Relaxed structures: P21/m Bi2In4S9(100) on Pnnm In4Se3(100)

1 cell of Bi2In4S9(100) on 1 of In4Se3(100), with [010] along [001]; the film is strained by +4.1% and −4.9% in the plane and +0.1% along its normal. The learned potential PET-MAD placed the film on the substrate, for up to three pairs of terminations. DFT then relaxed up to 6 Å on each side of the interface, with the rest of the substrate held and the rest of the film rigid, and the same atoms of each slab alone.

The interface (8 Bi, 48 In, 36 S and 24 Se atoms), relaxed in r2SCAN+rVV10:
116
Lattice="4.0851 0 0 0 15.4445 0 0 0 64" pbc="T T F"
Se 0.017 1.39 7.474
Se 3.998 6.529 7.912
Se 4.065 11.855 7.966
In 2.03 2.575 8.56
In 1.953 8.13 8.559
In 2.807 14.406 8.756
In 2.02 10.866 9.306
In 2.531 5.054 9.807
In 2.159 1.52 11.366
Se 0.1 3.612 11.617
In 2.009 7.137 11.669
Se 0.01 13.979 11.726
Se 4.075 8.81 11.834
In 2.043 12.162 11.804
Se 2.043 1.134 14.116
In 0 4.466 14.055
Se 2.043 6.223 14.178
Se 2.043 11.251 14.323
In 0 14.908 14.266
In 0 8.864 14.74
In 0 12.554 15.729
In 0 2.89 16.361
In 0 6.58 17.349
In 0 0.536 17.824
Se 2.043 4.193 17.766
Se 2.043 9.221 17.911
In 0 10.978 18.035
Se 2.043 14.31 17.973
In 2.043 3.256 20.241
Se 0 6.588 20.302
Se 0 1.499 20.364
In 2.043 8.259 20.452
Se 0 11.915 20.509
In 2.043 14.302 20.926
In 2.043 10.613 21.915
In 2.043 4.832 22.547
In 2.043 1.142 23.535
Se 0 3.529 23.952
In 2.043 7.186 24.01
Se 0 13.946 24.097
Se 0 8.857 24.159
In 2.043 12.189 24.221
In 0 4.455 26.437
Se 2.052 1.109 26.475
Se 2.048 6.266 26.537
In 0.011 14.882 26.619
Se 2.054 11.229 26.684
In 4.036 8.945 27.041
In 4.084 12.523 28.147
In 4.067 3.425 29.02
In 0.664 6.99 29.588
In 0.18 0.728 29.81
Se 2.187 14.378 30.081
Se 2.033 4.41 30.378
In 4.063 10.857 30.432
Se 2.017 9.271 30.895
S 0.61 0.911 32.425
In 1.75 13.665 32.61
S 3.877 12.163 32.738
In 2.692 1.435 33.762
S 2.466 3.849 34.151
S 2.588 14.657 34.875
In 0.427 4.146 35.672
S 0.263 6.631 35.87
S 0.195 1.831 36.7
In 2.19 0.357 37.149
Bi 2.255 11.867 37.307
Bi 2.287 6.919 37.685
S 0.224 10.132 37.715
S 0.228 13.987 37.708
S 2.259 4.337 37.821
S 0.232 6.415 39.717
S 2.275 0.702 39.779
Bi 0.225 3.849 39.819
S 2.272 12.208 39.875
Bi 0.234 14.442 40.275
S 2.272 8.883 40.447
In 0.229 10.407 40.352
S 2.275 4.297 41.658
In 2.276 6.813 41.795
S 0.231 1.729 42.932
S 0.232 10.94 42.856
S 2.274 14.167 42.891
S 0.233 6.907 43.342
In 2.273 2.63 44.04
In 2.274 12.029 44.211
In 0.231 15.037 44.416
In 0.233 8.992 44.601
S 2.273 4.718 45.293
S 2.275 9.903 45.704
S 0.231 12.902 45.737
S 2.274 0.68 45.774
In 0.229 4.821 46.841
S 0.234 7.335 46.976
S 0.232 2.743 48.18
In 2.275 1.221 48.274
Bi 2.275 12.633 48.357
Bi 2.28 7.774 48.823
S 0.231 10.926 48.848
S 0.234 14.859 48.759
S 2.275 5.209 48.914
S 0.233 7.26 50.809
S 2.274 1.468 50.917
S 2.273 13.047 50.92
Bi 0.222 4.706 50.957
Bi 0.232 15.177 51.31
In 0.229 11.175 51.464
S 2.273 9.682 51.663
S 2.272 5.069 52.787
In 2.275 7.55 52.974
S 0.236 12.267 53.725
S 0.231 7.888 54.523
In 0.236 10.249 55.177
In 2.275 13.23 55.641
S 0.234 14.461 56.273
S 2.279 10.81 56.534

The strained slab of P21/m Bi2In4S9(100) alone (8 Bi, 16 In and 36 S atoms), relaxed in r2SCAN+rVV10:
60
Lattice="4.0851 0 0 0 15.4445 0 0 0 38.4" pbc="T T F"
S 3.986 0.808 6.958
S 1.674 12.581 7.234
In 3.735 13.817 7.794
In 1.94 1.334 8.336
S 2.058 3.7 8.996
S 2.156 14.782 9.805
In 0.008 4.048 10.539
S 0.162 6.529 10.74
S 0.229 1.917 11.847
In 2.298 0.435 12.056
Bi 2.233 11.876 12.223
Bi 2.224 6.884 12.57
S 0.186 10.127 12.613
S 0.191 13.988 12.6
S 2.244 4.333 12.724
S 0.186 6.402 14.612
S 2.228 0.689 14.674
Bi 0.178 3.836 14.714
S 2.226 12.195 14.77
In 0.182 10.394 15.247
Bi 0.188 14.429 15.17
S 2.226 8.87 15.342
S 2.229 4.284 16.553
In 2.23 6.8 16.69
S 0.185 1.716 17.827
S 0.186 10.927 17.752
S 2.228 14.154 17.786
S 0.187 6.894 18.237
In 2.227 2.617 18.935
In 2.228 12.016 19.106
In 0.185 15.024 19.311
In 0.186 8.979 19.496
S 2.227 4.705 20.189
S 2.228 9.89 20.599
S 0.184 12.889 20.632
S 2.228 0.667 20.669
In 0.183 4.808 21.736
S 0.188 7.322 21.871
S 0.186 2.73 23.075
In 2.229 1.208 23.169
Bi 2.229 12.62 23.252
Bi 2.234 7.761 23.718
S 0.185 10.913 23.744
S 0.188 14.846 23.654
S 2.229 5.196 23.809
S 0.187 7.247 25.704
S 2.228 1.455 25.812
S 2.227 13.034 25.815
Bi 0.176 4.693 25.852
Bi 0.186 15.164 26.205
In 0.183 11.162 26.359
S 2.227 9.669 26.558
S 2.226 5.056 27.682
In 2.229 7.537 27.87
S 0.19 12.254 28.62
S 0.184 7.876 29.419
In 0.19 10.236 30.072
In 2.229 13.217 30.536
S 0.188 14.448 31.168
S 2.233 10.797 31.43

The interface (8 Bi, 48 In, 36 S and 24 Se atoms), relaxed in r2SCAN+rVV10:
116
Lattice="4.0851 0 0 0 15.4445 0 0 0 64" pbc="T T F"
In 4.083 2.963 6.645
In 0.004 6.456 7.957
In 4.072 0.345 8.341
Se 2.039 4.082 8.444
Se 2.059 9.951 8.497
Se 2.018 13.797 8.628
In 0.016 11.685 9.044
Se 0.003 6.847 10.847
In 2.037 3.255 10.933
In 2.045 8.531 10.856
Se 4.079 1.472 10.986
Se 4.083 12.156 11.606
In 2.038 14.531 11.629
In 2.043 10.613 12.659
In 2.043 4.832 13.292
In 2.043 1.142 14.28
Se 0 3.529 14.697
In 2.043 7.186 14.755
Se 0 13.946 14.842
Se 0 8.857 14.904
In 2.043 12.189 14.965
Se 2.043 1.134 17.233
In 0 4.466 17.172
Se 2.043 6.223 17.295
Se 2.043 11.251 17.44
In 0 14.908 17.383
In 0 8.864 17.857
In 0 12.554 18.846
In 0 2.89 19.478
In 0 6.58 20.466
In 0 0.536 20.941
Se 2.043 4.193 20.883
Se 2.043 9.221 21.028
Se 2.043 14.31 21.09
In 0 10.978 21.151
In 2.043 3.256 23.358
Se 0 6.588 23.419
Se 0 1.499 23.481
In 2.043 8.259 23.569
Se 0 11.915 23.627
In 2.043 14.302 24.043
In 2.043 10.613 25.032
In 2.043 4.832 25.664
In 2.04 1.298 26.64
Se 4.084 3.554 27.042
In 2.038 7.152 27.18
Se 4.08 13.993 27.22
Se 4.08 8.856 27.258
In 2.037 12.243 27.301
Se 2.037 1.289 29.698
In 4.079 15.123 29.704
In 4.079 4.195 29.83
Se 2.036 6.379 29.757
Se 2.034 11.172 29.806
In 4.078 8.435 30.137
In 4.076 12.591 30.786
S 2.029 8.154 32.976
S 4.073 11.91 33.239
In 2.03 10.514 33.941
In 4.071 7.584 34.368
S 4.068 5.184 34.881
S 4.072 9.768 35.682
In 2.024 4.889 36.451
S 2.03 2.411 36.674
S 2.028 7.215 37.391
In 4.071 8.618 38.012
Bi 4.069 12.601 38.128
Bi 4.073 2.12 38.509
S 2.028 10.457 38.504
S 2.027 14.33 38.514
S 4.073 4.702 38.618
S 2.03 2.584 40.539
Bi 2.022 5.15 40.641
S 4.072 8.297 40.601
S 4.07 12.235 40.697
Bi 2.032 10.002 41.096
In 2.027 14.036 41.174
S 4.07 0.116 41.268
S 4.073 4.701 42.48
In 4.074 2.186 42.616
S 4.072 10.276 43.712
S 2.03 13.504 43.678
S 2.029 7.27 43.754
S 2.031 2.091 44.163
In 4.071 6.369 44.861
In 4.072 12.415 45.032
In 2.029 9.407 45.237
In 2.03 0.007 45.423
S 4.071 4.281 46.115
S 4.072 14.54 46.526
S 4.072 8.318 46.595
S 2.028 11.542 46.558
In 2.027 4.178 47.662
S 2.032 1.664 47.797
S 2.03 6.256 49.001
In 4.073 7.778 49.095
Bi 4.073 11.811 49.178
Bi 4.078 1.225 49.644
S 2.032 9.584 49.581
S 4.073 3.79 49.735
S 2.029 13.517 49.67
S 2.031 1.739 51.63
S 4.072 7.531 51.738
S 4.071 11.396 51.741
Bi 2.02 4.293 51.778
Bi 2.03 9.266 52.131
In 2.027 13.268 52.285
S 4.071 14.761 52.485
S 4.07 3.93 53.609
In 4.073 1.449 53.796
S 2.034 12.177 54.546
S 2.028 1.11 55.345
In 2.034 14.194 55.998
In 4.073 11.214 56.462
S 2.032 9.982 57.094
S 4.077 13.633 57.356

The interface (8 Bi, 48 In, 36 S and 24 Se atoms), relaxed in r2SCAN+rVV10:
116
Lattice="4.0851 0 0 0 15.4445 0 0 0 64" pbc="T T F"
In 0.001 13.409 6.657
In 4.079 6.59 8.23
Se 2.028 3.209 8.453
Se 2.044 14.851 8.467
In 4.074 11.01 8.638
Se 2.03 9.062 8.651
In 4.078 1.325 8.756
In 2.036 3.204 11.092
Se 4.08 6.543 11.155
In 2.035 8.256 11.218
Se 4.084 11.859 11.289
Se 4.079 1.42 11.408
In 2.048 14.245 11.5
In 2.043 10.613 12.691
In 2.043 4.832 13.323
In 2.043 1.142 14.311
Se 0 3.529 14.728
In 2.043 7.186 14.786
Se 0 8.857 14.935
Se 0 13.946 14.873
In 2.043 12.189 14.997
In 0 4.466 17.203
Se 2.043 1.134 17.264
Se 2.043 6.223 17.326
In 0 14.908 17.414
Se 2.043 11.251 17.471
In 0 8.864 17.888
In 0 12.554 18.877
In 0 2.89 19.509
In 0 6.58 20.497
Se 2.043 4.193 20.914
In 0 0.536 20.972
Se 2.043 9.221 21.059
Se 2.043 14.31 21.121
In 0 10.978 21.183
In 2.043 3.256 23.389
Se 0 1.499 23.512
Se 0 6.588 23.451
In 2.043 8.259 23.6
Se 0 11.915 23.658
In 2.043 14.302 24.074
In 2.043 10.613 25.063
In 2.043 4.832 25.695
In 2.039 0.908 26.805
Se 4.085 3.537 27.039
In 2.04 7.208 27.145
Se 4.083 8.877 27.293
In 2.041 12.175 27.351
Se 4.083 13.907 27.474
In 4.082 4.607 29.466
Se 2.04 6.266 29.715
Se 2.041 0.606 29.809
Se 2.04 11.412 29.879
In 4.082 9.252 30.216
In 4.083 13.5 30.377
In 4.083 2.067 30.566
S 0 1.188 33.036
S 2.041 4.785 32.979
In 2.042 2.428 33.946
In 4.084 5.36 34.357
S 4.079 7.746 34.891
S 4.082 3.195 35.685
In 2.035 8.041 36.466
S 2.04 10.518 36.679
S 2.039 5.717 37.407
In 4.081 4.311 38.02
Bi 4.08 0.321 38.127
S 2.04 2.472 38.502
Bi 4.082 10.814 38.515
S 2.039 14.042 38.514
S 4.083 8.233 38.62
S 2.04 10.345 40.543
S 4.082 4.632 40.605
Bi 2.032 7.779 40.645
S 4.08 0.694 40.701
Bi 2.042 2.927 41.1
In 2.036 14.337 41.178
S 4.08 12.813 41.272
S 4.082 8.227 42.483
In 4.084 10.743 42.62
S 4.082 2.653 43.716
S 2.04 14.87 43.682
S 2.039 5.658 43.758
S 2.041 10.837 44.167
In 4.081 6.56 44.865
In 4.082 0.514 45.036
In 2.039 3.522 45.241
In 2.04 12.922 45.427
S 4.081 8.648 46.119
S 4.082 13.833 46.529
S 2.038 1.387 46.562
S 4.082 4.61 46.599
In 2.037 8.751 47.666
S 2.041 11.265 47.801
S 2.04 6.673 49.005
In 4.083 5.151 49.099
Bi 4.082 1.118 49.182
S 2.042 3.345 49.585
Bi 0.002 11.704 49.648
S 4.082 9.139 49.739
S 2.038 14.856 49.674
S 2.041 11.19 51.635
S 4.081 1.533 51.745
S 4.082 5.398 51.742
Bi 2.03 8.636 51.782
Bi 2.04 3.663 52.135
In 2.037 15.105 52.289
S 4.081 13.612 52.489
S 4.08 8.999 53.613
In 4.083 11.48 53.8
S 2.044 0.752 54.55
S 2.038 11.819 55.349
In 2.044 14.179 56.002
In 4.083 1.715 56.466
S 2.042 2.946 57.098
S 0.001 14.74 57.36
